Relaxed surfaces of GeHgZnS4 (I-4)

Miller indices refer to the conventional cell with roughly a = 5.4 Å, c = 10.4 Å. A slab's termination, or an adsorbate's site, needn't be the most stable one. Unless it was free, the lattice is the bulk crystal's, which may come from another functional.

A (100) slab (4 Ge, 4 Hg, 16 S and 4 Zn atoms), relaxed in r2SCAN+rVV10:
28
Lattice="5.4465 0 0 0 10.3337 0 0 0 24.8637" pbc="T T F"
S 4.316 1.557 6.945
S 1.209 9.126 7.055
Zn 2.43 0.606 7.388
Ge 5.33 0.071 8.215
S 1.183 1.59 9.279
Hg 0.02 5.089 9.37
S 4.101 9.069 9.534
S 3.567 3.814 9.69
S 1.651 6.744 9.762
Hg 2.623 0.394 10.87
Zn 0.047 8.014 11.031
Ge 2.775 5.306 11.145
S 1.38 4.021 12.3
S 3.977 6.741 12.34
S 4.193 1.575 12.524
S 1.343 9.188 12.563
Ge 5.394 0.139 13.718
Zn 2.676 2.848 13.832
Hg 0.101 5.561 13.994
S 1.073 1.578 15.101
S 4.603 8.981 15.173
S 4.069 3.902 15.329
Hg 2.703 10.256 15.494
S 1.54 6.757 15.585
Ge 2.839 5.238 16.649
Zn 0.293 5.773 17.476
S 1.514 3.96 17.808
S 3.853 6.724 17.919

A (001) slab (6 Ge, 6 Hg, 24 S and 6 Zn atoms), relaxed in r2SCAN+rVV10 with the first 16 atoms held:
42
Lattice="7.7026 0 0 0 7.7026 0 0 0 29.6405" pbc="T T F"
Zn 5.777 1.926 12.237
Zn 1.926 5.777 12.237
S 0.083 1.723 13.412
S 3.768 2.129 13.412
S 3.934 5.574 13.412
S 7.619 5.98 13.412
Ge 0 0 14.82
Hg 3.851 0 14.82
Hg 0 3.851 14.82
Ge 3.851 3.851 14.82
S 5.98 0.083 16.228
S 5.574 3.768 16.228
S 2.129 3.934 16.228
S 1.723 7.619 16.228
Zn 1.926 1.926 17.404
Zn 5.777 5.777 17.404
S 3.829 1.594 8.131
S 0.022 2.257 8.131
Zn 5.777 5.777 8.213
S 0.204 5.65 8.305
S 3.648 5.904 8.305
Ge 3.8 0.057 9.648
Ge 0.052 3.794 9.648
Hg 0.035 0.348 9.669
Hg 3.816 3.503 9.669
S 5.982 3.95 11.028
S 5.572 7.604 11.028
S 2.118 0.095 11.106
S 1.733 3.756 11.106
S 0.095 5.584 18.535
S 3.756 5.97 18.535
S 3.949 1.721 18.613
S 7.604 2.13 18.613
Ge 0.057 3.902 19.992
Hg 3.503 3.887 19.972
Hg 0.349 7.667 19.972
Ge 3.795 7.651 19.992
S 5.904 4.055 21.336
S 5.65 7.499 21.336
Zn 5.777 1.926 21.428
S 1.594 3.873 21.509
S 2.258 7.68 21.509

A (112) slab (4 Ge, 4 Hg, 16 S and 4 Zn atoms), relaxed in r2SCAN+rVV10 with the first 10 atoms held:
28
Lattice="6.4443 0 0 0 7.7026 0 0 0 26.5347" pbc="T T F"
Ge 1.841 0 11.066
Zn 5.063 1.926 11.066
Hg 1.841 3.851 11.066
S 4.904 5.574 13.246
S 1.941 0.083 13.289
S 4.805 2.129 13.379
S 1.698 3.768 13.614
Hg 5.984 0 14.154
Ge 5.984 3.851 14.154
Zn 2.762 5.777 14.154
S 3.092 2.389 6.842
S 6.254 3.91 7.13
S 3.076 5.763 7.172
Ge 4.232 3.939 7.917
Hg 3.565 0.411 8.041
Zn 1.107 5.323 8.208
S 0.758 1.708 10.122
S 4.233 3.918 10.178
S 0.602 5.989 10.331
S 3.989 7.609 10.493
S 2.648 1.562 16.235
S 6.045 3.814 16.4
S 2.496 5.986 16.474
Zn 0.424 1.707 16.706
Hg 3.437 3.787 16.731
S 5.821 7.447 16.712
Ge 3.697 7.667 17.541
S 3.587 0.1 19.573

A (001) slab (8 Ge, 8 Hg, 32 S and 8 Zn atoms), relaxed in r2SCAN+rVV10 with the first 18 atoms held:
56
Lattice="7.7026 0 0 0 7.7026 0 0 0 34.8074" pbc="T T F"
Ge 0 0 14.82
Hg 3.851 0 14.82
Hg 0 3.851 14.82
Ge 3.851 3.851 14.82
S 5.98 0.083 16.228
S 5.574 3.768 16.228
S 2.129 3.934 16.228
S 1.723 7.619 16.228
Zn 1.926 1.926 17.404
Zn 5.777 5.777 17.404
S 3.934 1.723 18.579
S 7.619 2.129 18.579
S 0.083 5.574 18.579
S 3.768 5.98 18.579
Hg 0 0 19.987
Ge 3.851 0 19.987
Ge 0 3.851 19.987
Hg 3.851 3.851 19.987
S 3.826 1.595 8.131
S 0.025 2.256 8.131
Zn 5.777 5.777 8.21
S 0.204 5.651 8.299
S 3.647 5.903 8.299
Ge 3.796 0.054 9.644
Ge 0.055 3.797 9.644
Hg 0.037 0.349 9.672
Hg 3.815 3.503 9.672
S 5.984 3.954 11.023
S 5.57 7.6 11.023
S 2.118 0.092 11.107
S 1.733 3.759 11.107
Zn 5.777 1.926 12.215
Zn 1.926 5.777 12.249
S 0.075 1.724 13.411
S 3.776 2.127 13.411
S 3.94 5.575 13.415
S 7.614 5.979 13.415
S 2.127 0.089 21.393
S 1.724 3.762 21.393
S 5.979 3.927 21.396
S 5.575 7.627 21.396
Zn 5.777 1.926 22.592
Zn 1.926 5.777 22.558
S 3.943 5.584 23.701
S 7.61 5.97 23.701
S 0.103 1.718 23.784
S 3.748 2.133 23.784
Hg 7.354 3.888 25.136
Hg 4.2 7.666 25.136
Ge 3.906 3.906 25.163
Ge 7.648 7.648 25.163
S 2.052 4.055 26.508
S 1.799 7.499 26.508
Zn 1.926 1.926 26.597
S 5.446 3.876 26.676
S 6.107 7.677 26.676
